Relaxed structures: P63/mmc BN(0001) on P3121 BaZnO2(10-10)

14 cells of BN(0001) on 2 of BaZnO2(10-10), with [5-4-10] along [0001]; the film is strained by +2.2% and +1.2% in the plane and +0.5% along its normal. The learned potential PET-MAD placed the film on the substrate, for up to three pairs of terminations. DFT then relaxed up to 6 Å on each side of the interface, with the rest of the substrate held and the rest of the film rigid, and the same atoms of each slab alone.

The strained slab of P63/mmc BN(0001) alone (84 B and 84 N atoms), relaxed in r2SCAN+rVV10:
168
Lattice="0 6.7012 0 -11.7255 0 0 0 0 30.24" pbc="T T F"
N -4.82 0.314 6.739
B -0.912 0.315 6.739
B -10.125 0.794 6.739
N -2.308 0.793 6.739
N -11.521 1.271 6.739
B -7.612 1.273 6.739
N -9.008 1.75 6.739
B -5.1 1.751 6.739
N -6.495 2.229 6.739
B -2.587 2.23 6.739
N -3.983 2.707 6.739
B -0.075 2.709 6.739
B -9.288 3.188 6.739
N -1.47 3.186 6.739
N -10.683 3.665 6.739
B -6.775 3.666 6.739
N -8.17 4.143 6.739
B -4.262 4.145 6.739
N -5.658 4.622 6.739
B -1.75 4.623 6.739
B -10.963 5.102 6.739
N -3.145 5.101 6.739
B -8.45 5.581 6.739
N -0.633 5.579 6.739
N -9.845 6.058 6.739
B -5.937 6.059 6.739
N -7.333 6.537 6.739
B -3.425 6.538 6.739
B -4.823 0.312 10.116
N -0.916 0.313 10.116
N -10.129 0.792 10.116
B -2.31 0.79 10.116
B -11.523 1.269 10.116
N -7.616 1.271 10.116
B -9.011 1.747 10.116
N -5.104 1.749 10.116
B -6.498 2.226 10.116
N -2.591 2.228 10.116
B -3.985 2.705 10.116
N -0.078 2.707 10.116
N -9.291 3.185 10.116
B -1.473 3.183 10.116
B -10.686 3.662 10.116
N -6.779 3.664 10.116
B -8.173 4.141 10.116
N -4.266 4.143 10.116
B -5.661 4.619 10.116
N -1.753 4.621 10.116
N -10.966 5.1 10.116
B -3.148 5.098 10.116
N -8.454 5.579 10.116
B -0.635 5.577 10.116
B -9.848 6.055 10.116
N -5.941 6.058 10.116
B -7.336 6.534 10.116
N -3.429 6.536 10.116
N -4.83 0.317 13.5
B -0.923 0.319 13.5
B -10.136 0.797 13.5
N -2.317 0.795 13.5
N -11.53 1.274 13.5
B -7.623 1.276 13.5
N -9.018 1.753 13.5
B -5.11 1.755 13.5
N -6.505 2.232 13.5
B -2.598 2.233 13.5
N -3.993 2.71 13.5
B -0.085 2.712 13.5
B -9.298 3.191 13.5
N -1.48 3.189 13.5
N -10.693 3.667 13.5
B -6.785 3.669 13.5
N -8.18 4.146 13.5
B -4.273 4.148 13.5
N -5.668 4.625 13.5
B -1.76 4.627 13.5
B -10.973 5.105 13.5
N -3.155 5.103 13.5
B -8.46 5.584 13.5
N -0.642 5.582 13.5
N -9.855 6.061 13.5
B -5.948 6.063 13.5
N -7.343 6.539 13.5
B -3.435 6.541 13.5
B -4.83 0.318 16.751
N -0.923 0.319 16.752
N -10.136 0.798 16.752
B -2.318 0.796 16.751
B -11.531 1.275 16.751
N -7.623 1.277 16.752
B -9.018 1.754 16.751
N -5.111 1.755 16.752
B -6.505 2.232 16.751
N -2.598 2.234 16.752
B -3.993 2.711 16.751
N -0.086 2.713 16.752
N -9.299 3.191 16.752
B -1.48 3.189 16.751
B -10.693 3.668 16.751
N -6.786 3.67 16.752
B -8.181 4.147 16.751
N -4.273 4.149 16.752
B -5.668 4.625 16.751
N -1.761 4.627 16.752
N -10.974 5.106 16.752
B -3.155 5.104 16.751
N -8.461 5.585 16.752
B -0.643 5.583 16.751
B -9.856 6.061 16.751
N -5.948 6.063 16.752
B -7.343 6.54 16.751
N -3.436 6.542 16.752
N -4.83 0.308 20.14
B -0.922 0.31 20.14
B -10.135 0.789 20.14
N -2.317 0.787 20.14
N -11.53 1.265 20.14
B -7.623 1.267 20.14
N -9.018 1.744 20.14
B -5.11 1.746 20.14
N -6.505 2.223 20.14
B -2.598 2.225 20.14
N -3.993 2.701 20.14
B -0.085 2.703 20.14
B -9.298 3.182 20.14
N -1.48 3.18 20.14
N -10.693 3.658 20.14
B -6.785 3.661 20.14
N -8.18 4.137 20.14
B -4.273 4.139 20.14
N -5.668 4.616 20.14
B -1.76 4.618 20.14
B -10.973 5.097 20.14
N -3.155 5.095 20.14
B -8.46 5.575 20.14
N -0.642 5.573 20.14
N -9.855 6.052 20.14
B -5.948 6.054 20.14
N -7.343 6.53 20.14
B -3.435 6.532 20.14
B -4.819 0.322 23.5
N -0.912 0.324 23.501
N -10.125 0.802 23.501
B -2.306 0.8 23.5
B -11.519 1.279 23.5
N -7.612 1.281 23.501
B -9.007 1.758 23.5
N -5.099 1.76 23.501
B -6.494 2.236 23.5
N -2.587 2.238 23.501
B -3.981 2.715 23.5
N -0.074 2.717 23.501
N -9.287 3.196 23.501
B -1.469 3.194 23.5
B -10.682 3.672 23.5
N -6.774 3.674 23.501
B -8.169 4.151 23.5
N -4.262 4.153 23.501
B -5.656 4.63 23.5
N -1.749 4.631 23.501
N -10.962 5.11 23.501
B -3.144 5.108 23.5
N -8.45 5.589 23.501
B -0.631 5.587 23.5
B -9.844 6.065 23.5
N -5.937 6.067 23.501
B -7.332 6.544 23.5
N -3.424 6.546 23.501

The interface (84 B, 24 Ba, 84 N, 48 O and 24 Zn atoms), relaxed in r2SCAN+rVV10:
264
Lattice="0 6.7012 0 -11.7255 0 0 0 0 51.84" pbc="T T F"
Ba -10.751 6.277 6.608
Ba -4.889 6.277 6.608
O -7.195 0.009 7.091
O -1.333 0.009 7.091
O -9.625 4.282 7.592
O -3.762 4.282 7.592
Ba -7.984 2.219 8.234
Ba -2.122 2.219 8.234
Zn -8.244 5.579 8.192
Zn -2.381 5.579 8.192
O -9.693 0.324 8.81
O -3.83 0.324 8.81
O -7.486 4.763 9.773
O -1.623 4.763 9.773
Ba -10.692 4.463 9.991
Ba -4.829 4.463 9.991
Zn -10.542 1.115 10.331
Zn -4.679 1.115 10.331
O -6.381 1.979 10.355
O -0.518 1.979 10.355
O -9.287 2.486 11.128
O -3.425 2.486 11.128
Zn -7.574 3.363 11.19
Zn -1.711 3.363 11.19
Ba -7.784 0.011 11.551
Ba -1.921 0.011 11.551
O -10.413 6.441 11.8
O -4.55 6.441 11.8
O -6.682 4.189 12.673
O -0.819 4.189 12.673
Ba -10.821 2.234 13.305
Ba -4.959 2.234 13.305
Zn -11.225 5.584 13.305
Zn -5.362 5.584 13.305
O -6.682 0.278 13.938
O -0.819 0.278 13.938
O -10.398 4.746 14.819
O -4.535 4.746 14.819
Ba -7.78 4.467 15.061
Ba -1.918 4.467 15.061
Zn -7.579 1.117 15.41
Zn -1.716 1.117 15.41
O -9.303 1.955 15.451
O -3.44 1.955 15.451
O -6.371 2.512 16.237
O -0.509 2.512 16.237
Zn -10.51 3.351 16.278
Zn -4.647 3.351 16.278
Ba -10.712 0 16.627
Ba -4.849 0 16.627
O -7.466 6.423 16.869
O -1.604 6.423 16.869
O -9.613 4.189 17.75
O -3.75 4.189 17.75
Ba -7.89 2.234 18.383
Ba -2.027 2.234 18.383
Zn -8.293 5.584 18.383
Zn -2.43 5.584 18.383
O -9.613 0.278 19.015
O -3.75 0.278 19.015
O -7.466 4.746 19.896
O -1.604 4.746 19.896
Ba -10.712 4.467 20.138
Ba -4.849 4.467 20.138
Zn -10.51 1.117 20.487
Zn -4.647 1.117 20.487
O -6.371 1.955 20.528
O -0.509 1.955 20.528
O -9.278 2.512 21.265
O -3.423 2.509 21.258
Zn -7.557 3.363 21.377
Zn -1.716 3.356 21.375
Ba -7.753 6.695 21.672
Ba -1.957 6.678 21.705
O -4.604 6.447 21.948
O -10.416 6.433 21.988
O -6.681 4.248 22.844
O -0.842 4.212 22.85
Ba -10.805 2.191 23.352
Ba -4.968 2.192 23.407
Zn -11.215 5.584 23.503
Zn -5.335 5.627 23.548
O -6.811 0.233 24.116
O -0.902 0.279 24.123
O -10.512 4.599 24.978
O -4.242 5.154 25.009
Ba -7.919 4.789 25.192
Zn -1.762 1.41 25.311
Zn -7.434 1.51 25.337
O -3.266 2.446 25.302
Ba -1.768 4.713 25.337
O -9.209 2.025 25.36
O -6.334 2.946 25.802
Zn -4.617 3.61 26.067
Zn -10.486 3.103 26.204
O -0.57 2.459 26.46
B -0.635 2.413 27.952
N -0.91 0.961 28.409
N -10.897 2.922 28.382
N -1.764 3.397 28.413
N -4.27 3.865 28.421
B -11.524 0.038 28.483
N -10.113 0.516 28.527
B -2.284 0.515 28.504
N -3.414 1.47 28.512
B -9.812 1.95 28.535
B -3.12 2.903 28.461
B -10.663 4.352 28.525
B -1.469 4.801 28.532
B -3.977 5.316 28.505
N -0.067 5.289 28.514
N -2.587 5.773 28.522
N -7.596 0.043 28.55
B -4.799 1.001 28.565
B -7.309 1.482 28.612
N -5.921 1.949 28.634
N -8.42 2.435 28.631
B -5.667 3.38 28.564
B -8.153 3.87 28.62
N -6.765 4.353 28.601
N -9.262 4.835 28.562
B -6.478 5.789 28.58
B -8.998 6.277 28.56
N -5.09 6.264 28.556
N -11.489 0.068 31.772
B -7.585 0.066 31.8
B -10.096 0.544 31.782
N -2.279 0.545 31.771
N -4.791 1.024 31.792
B -0.884 1.023 31.766
N -7.305 1.503 31.802
B -3.395 1.502 31.778
N -9.817 1.982 31.784
B -5.91 1.978 31.8
B -8.423 2.458 31.794
N -0.6 2.459 31.771
B -10.935 2.938 31.777
N -3.114 2.94 31.773
N -5.63 3.417 31.794
B -1.717 3.412 31.765
N -8.141 3.895 31.796
B -4.234 3.891 31.791
N -10.655 4.377 31.775
B -6.747 4.373 31.799
B -9.26 4.85 31.791
N -1.441 4.852 31.767
N -3.954 5.329 31.781
B -0.048 5.332 31.77
N -6.467 5.811 31.797
B -2.558 5.808 31.774
N -8.979 6.288 31.79
B -5.07 6.287 31.794
B -11.495 0.056 35.038
N -7.587 0.054 35.038
N -10.1 0.533 35.038
B -2.282 0.535 35.038
B -4.794 1.014 35.038
N -0.887 1.012 35.038
B -7.307 1.492 35.038
N -3.399 1.49 35.038
B -9.819 1.971 35.038
N -5.912 1.969 35.038
N -8.425 2.448 35.038
B -0.607 2.45 35.038
N -10.937 2.926 35.038
B -3.119 2.928 35.038
B -5.632 3.407 35.038
N -1.724 3.405 35.038
B -8.144 3.885 35.038
N -4.237 3.884 35.038
B -10.657 4.364 35.038
N -6.75 4.362 35.038
N -9.262 4.841 35.038
B -1.444 4.843 35.038
B -3.957 5.321 35.038
N -0.049 5.319 35.038
B -6.469 5.8 35.038
N -2.562 5.798 35.038
B -8.982 6.279 35.038
N -5.074 6.277 35.038
N -11.494 0.057 38.291
B -7.587 0.055 38.29
B -10.099 0.534 38.29
N -2.281 0.535 38.291
N -4.794 1.014 38.291
B -0.886 1.012 38.29
N -7.306 1.493 38.291
B -3.399 1.491 38.29
N -9.819 1.971 38.291
B -5.912 1.97 38.29
B -8.424 2.448 38.29
N -0.606 2.45 38.291
B -10.937 2.927 38.29
N -3.119 2.929 38.291
N -5.631 3.407 38.291
B -1.724 3.406 38.29
N -8.144 3.886 38.291
B -4.237 3.884 38.29
N -10.656 4.365 38.291
B -6.749 4.363 38.29
B -9.262 4.842 38.29
N -1.444 4.843 38.291
N -3.956 5.322 38.291
B -0.049 5.32 38.29
N -6.469 5.801 38.291
B -2.562 5.799 38.29
N -8.982 6.279 38.291
B -5.074 6.277 38.29
B -11.495 0.047 41.679
N -7.587 0.045 41.679
N -10.1 0.524 41.679
B -2.282 0.526 41.679
B -4.794 1.005 41.679
N -0.887 1.003 41.679
B -7.307 1.483 41.679
N -3.399 1.481 41.679
B -9.82 1.962 41.679
N -5.912 1.96 41.679
N -8.425 2.439 41.679
B -0.607 2.441 41.679
N -10.937 2.917 41.679
B -3.119 2.919 41.679
B -5.632 3.398 41.679
N -1.724 3.396 41.679
B -8.145 3.877 41.679
N -4.237 3.875 41.679
B -10.657 4.355 41.679
N -6.75 4.353 41.679
N -9.262 4.832 41.679
B -1.444 4.834 41.679
B -3.957 5.313 41.679
N -0.049 5.311 41.679
B -6.47 5.791 41.679
N -2.562 5.789 41.679
B -8.982 6.27 41.679
N -5.074 6.268 41.679
N -11.505 0.061 45.04
B -7.598 0.059 45.039
B -10.111 0.538 45.039
N -2.293 0.54 45.04
N -4.805 1.018 45.04
B -0.898 1.016 45.039
N -7.318 1.497 45.04
B -3.411 1.495 45.039
N -9.83 1.976 45.04
B -5.923 1.974 45.039
B -8.436 2.452 45.039
N -0.618 2.454 45.04
B -10.948 2.931 45.039
N -3.13 2.933 45.04
N -5.643 3.412 45.04
B -1.736 3.41 45.039
N -8.155 3.89 45.04
B -4.248 3.888 45.039
N -10.668 4.369 45.04
B -6.761 4.367 45.039
B -9.273 4.846 45.039
N -1.455 4.848 45.04
N -3.968 5.326 45.04
B -0.06 5.324 45.039
N -6.48 5.805 45.04
B -2.573 5.803 45.039
N -8.993 6.284 45.04
B -5.086 6.282 45.039

The interface (84 B, 24 Ba, 84 N, 48 O and 24 Zn atoms), relaxed in r2SCAN+rVV10:
264
Lattice="0 6.7012 0 -11.7255 0 0 0 0 53.76" pbc="T T F"
O -6.508 1.656 7.109
O -0.645 1.656 7.109
Zn -10.591 1.402 7.384
Zn -4.728 1.402 7.384
Zn -7.434 2.989 8.041
Zn -1.572 2.989 8.041
O -9.21 2.436 8.087
O -3.348 2.436 8.087
Ba -7.829 6.457 8.207
Ba -1.966 6.457 8.207
O -10.328 6.549 8.6
O -4.465 6.549 8.6
O -6.747 4.204 9.298
O -0.884 4.204 9.298
Zn -11.223 5.571 9.938
Zn -5.36 5.571 9.938
Ba -10.813 2.254 10.146
Ba -4.95 2.254 10.146
O -6.766 0.233 10.629
O -0.903 0.233 10.629
O -10.477 4.733 11.524
O -4.614 4.733 11.524
Ba -7.785 4.493 11.751
Ba -1.923 4.493 11.751
Zn -7.579 1.11 12.123
Zn -1.716 1.11 12.123
O -9.303 1.955 12.187
O -3.44 1.955 12.187
O -6.371 2.512 12.973
O -0.509 2.512 12.973
Zn -10.51 3.351 13.014
Zn -4.647 3.351 13.014
Ba -10.712 0 13.363
Ba -4.849 0 13.363
O -7.466 6.423 13.605
O -1.604 6.423 13.605
O -9.613 4.189 14.486
O -3.75 4.189 14.486
Ba -7.89 2.234 15.118
Ba -2.027 2.234 15.118
Zn -8.293 5.584 15.118
Zn -2.43 5.584 15.118
O -9.613 0.278 15.751
O -3.75 0.278 15.751
O -7.466 4.746 16.632
O -1.604 4.746 16.632
Ba -10.712 4.467 16.874
Ba -4.849 4.467 16.874
Zn -10.51 1.117 17.223
Zn -4.647 1.117 17.223
O -6.371 1.955 17.264
O -0.509 1.955 17.264
O -9.303 2.512 18.05
O -3.44 2.512 18.05
Zn -7.579 3.351 18.091
Zn -1.716 3.351 18.091
Ba -7.78 0 18.44
Ba -1.918 0 18.44
O -10.398 6.423 18.683
O -4.535 6.423 18.683
O -6.682 4.189 19.564
O -0.819 4.189 19.564
Ba -10.821 2.234 20.196
Ba -4.959 2.234 20.196
Zn -11.225 5.584 20.196
Zn -5.362 5.584 20.196
O -6.682 0.278 20.828
O -0.819 0.278 20.828
O -10.413 4.72 21.699
O -4.551 4.72 21.699
Ba -7.781 4.452 21.959
Ba -1.92 4.454 21.962
Zn -7.568 1.101 22.316
Zn -1.706 1.102 22.315
O -9.287 1.97 22.375
O -3.426 1.963 22.366
O -6.394 2.493 23.164
O -0.533 2.494 23.163
Zn -10.548 3.346 23.166
Zn -4.683 3.342 23.162
Ba -10.675 0.004 23.488
Ba -4.814 0.004 23.489
O -7.452 6.397 23.743
O -1.585 6.402 23.744
O -3.794 4.157 24.643
O -9.68 4.165 24.66
Ba -8.001 2.246 25.275
Ba -2.126 2.241 25.28
Zn -8.217 5.599 25.321
Zn -2.35 5.598 25.319
O -9.618 0.212 25.898
O -3.755 0.205 25.898
O -7.301 4.449 26.525
O -1.447 4.453 26.539
Ba -10.784 4.9 26.811
Ba -4.911 4.875 26.793
N -9.178 0.095 29.931
B -1.366 0.096 29.903
B -10.568 0.577 29.917
N -6.668 0.577 29.924
B -8.063 1.054 29.915
N -4.156 1.057 29.931
B -5.549 1.532 29.925
N -1.64 1.534 29.903
N -10.851 2.015 29.915
B -3.035 2.007 29.908
N -8.34 2.492 29.915
B -0.523 2.489 29.92
B -9.731 2.967 29.928
N -5.828 2.972 29.926
N -3.314 3.448 29.91
B -7.226 3.453 29.924
N -10.021 4.409 29.935
B -2.194 4.407 29.901
B -8.891 5.362 29.947
N -4.988 5.361 29.943
N -2.481 5.842 29.925
N -11.691 6.324 29.917
B -3.868 6.325 29.936
B -4.707 3.919 29.96
N -0.8 3.925 29.951
B -11.42 4.885 29.967
N -7.502 4.888 29.978
B -6.39 5.841 29.953
B -9.189 0.086 33.171
N -1.371 0.085 33.168
N -10.583 0.565 33.169
B -6.675 0.567 33.172
N -8.07 1.04 33.171
B -4.164 1.046 33.17
N -5.558 1.523 33.17
B -1.652 1.524 33.167
B -10.861 2.003 33.169
N -3.046 2.002 33.168
B -8.349 2.479 33.171
N -0.531 2.476 33.168
N -9.743 2.958 33.169
B -5.839 2.96 33.172
N -7.233 3.436 33.173
B -3.324 3.44 33.169
N -4.72 3.915 33.169
B -0.812 3.914 33.168
B -10.026 4.395 33.17
N -2.205 4.394 33.17
N -11.421 4.873 33.168
B -7.512 4.874 33.171
N -8.907 5.349 33.172
B -5.001 5.353 33.17
N -6.395 5.83 33.172
B -2.489 5.831 33.168
B -11.701 6.311 33.169
N -3.883 6.309 33.169
N -9.211 0.11 36.465
B -1.393 0.108 36.465
B -10.606 0.587 36.465
N -6.699 0.589 36.465
B -8.094 1.065 36.465
N -4.186 1.067 36.465
B -5.581 1.544 36.465
N -1.673 1.546 36.465
N -10.886 2.025 36.465
B -3.068 2.023 36.465
N -8.374 2.503 36.465
B -0.556 2.502 36.465
B -9.769 2.98 36.465
N -5.861 2.982 36.465
B -7.256 3.459 36.465
N -3.349 3.461 36.465
B -4.743 3.937 36.465
N -0.836 3.939 36.465
N -10.049 4.418 36.465
B -2.231 4.416 36.465
B -11.444 4.895 36.465
N -7.536 4.897 36.465
B -8.931 5.373 36.465
N -5.024 5.375 36.465
B -6.418 5.852 36.465
N -2.511 5.854 36.465
N -11.724 6.333 36.465
B -3.906 6.331 36.465
B -9.211 0.109 39.717
N -1.393 0.108 39.717
N -10.606 0.586 39.717
B -6.698 0.588 39.717
N -8.093 1.065 39.717
B -4.186 1.067 39.717
N -5.58 1.544 39.717
B -1.673 1.545 39.717
B -10.886 2.024 39.717
N -3.068 2.022 39.717
B -8.373 2.503 39.717
N -0.555 2.501 39.717
N -9.768 2.979 39.717
B -5.861 2.981 39.717
N -7.256 3.458 39.717
B -3.348 3.46 39.717
N -4.743 3.937 39.717
B -0.836 3.939 39.717
B -10.049 4.417 39.717
N -2.23 4.415 39.717
N -11.443 4.894 39.717
B -7.536 4.896 39.717
N -8.931 5.373 39.717
B -5.023 5.375 39.717
N -6.418 5.851 39.717
B -2.511 5.853 39.717
B -11.724 6.332 39.717
N -3.905 6.33 39.717
N -9.211 0.119 43.105
B -1.393 0.117 43.105
B -10.606 0.596 43.105
N -6.699 0.598 43.105
B -8.094 1.074 43.105
N -4.186 1.076 43.105
B -5.581 1.553 43.105
N -1.673 1.555 43.105
N -10.886 2.034 43.105
B -3.068 2.031 43.105
N -8.374 2.512 43.105
B -0.556 2.51 43.105
B -9.769 2.989 43.105
N -5.861 2.991 43.105
B -7.256 3.467 43.105
N -3.349 3.47 43.105
B -4.744 3.946 43.105
N -0.836 3.948 43.105
N -10.049 4.427 43.105
B -2.231 4.425 43.105
B -11.444 4.903 43.105
N -7.536 4.905 43.105
B -8.931 5.382 43.105
N -5.024 5.384 43.105
B -6.419 5.861 43.105
N -2.511 5.863 43.105
N -11.724 6.341 43.105
B -3.906 6.339 43.105
B -9.223 0.105 46.465
N -1.404 0.103 46.466
N -10.617 0.582 46.466
B -6.71 0.584 46.465
N -8.104 1.061 46.466
B -4.197 1.063 46.465
N -5.592 1.539 46.466
B -1.685 1.541 46.465
B -10.898 2.02 46.465
N -3.079 2.018 46.466
B -8.385 2.498 46.465
N -0.567 2.497 46.466
N -9.78 2.975 46.466
B -5.872 2.977 46.465
N -7.267 3.454 46.466
B -3.36 3.456 46.465
N -4.754 3.933 46.466
B -0.847 3.934 46.465
B -10.06 4.413 46.465
N -2.242 4.411 46.466
N -11.455 4.89 46.466
B -7.548 4.892 46.465
N -8.942 5.369 46.466
B -5.035 5.37 46.465
N -6.429 5.847 46.466
B -2.522 5.849 46.465
N -3.917 6.326 46.466
B -0.01 6.328 46.465
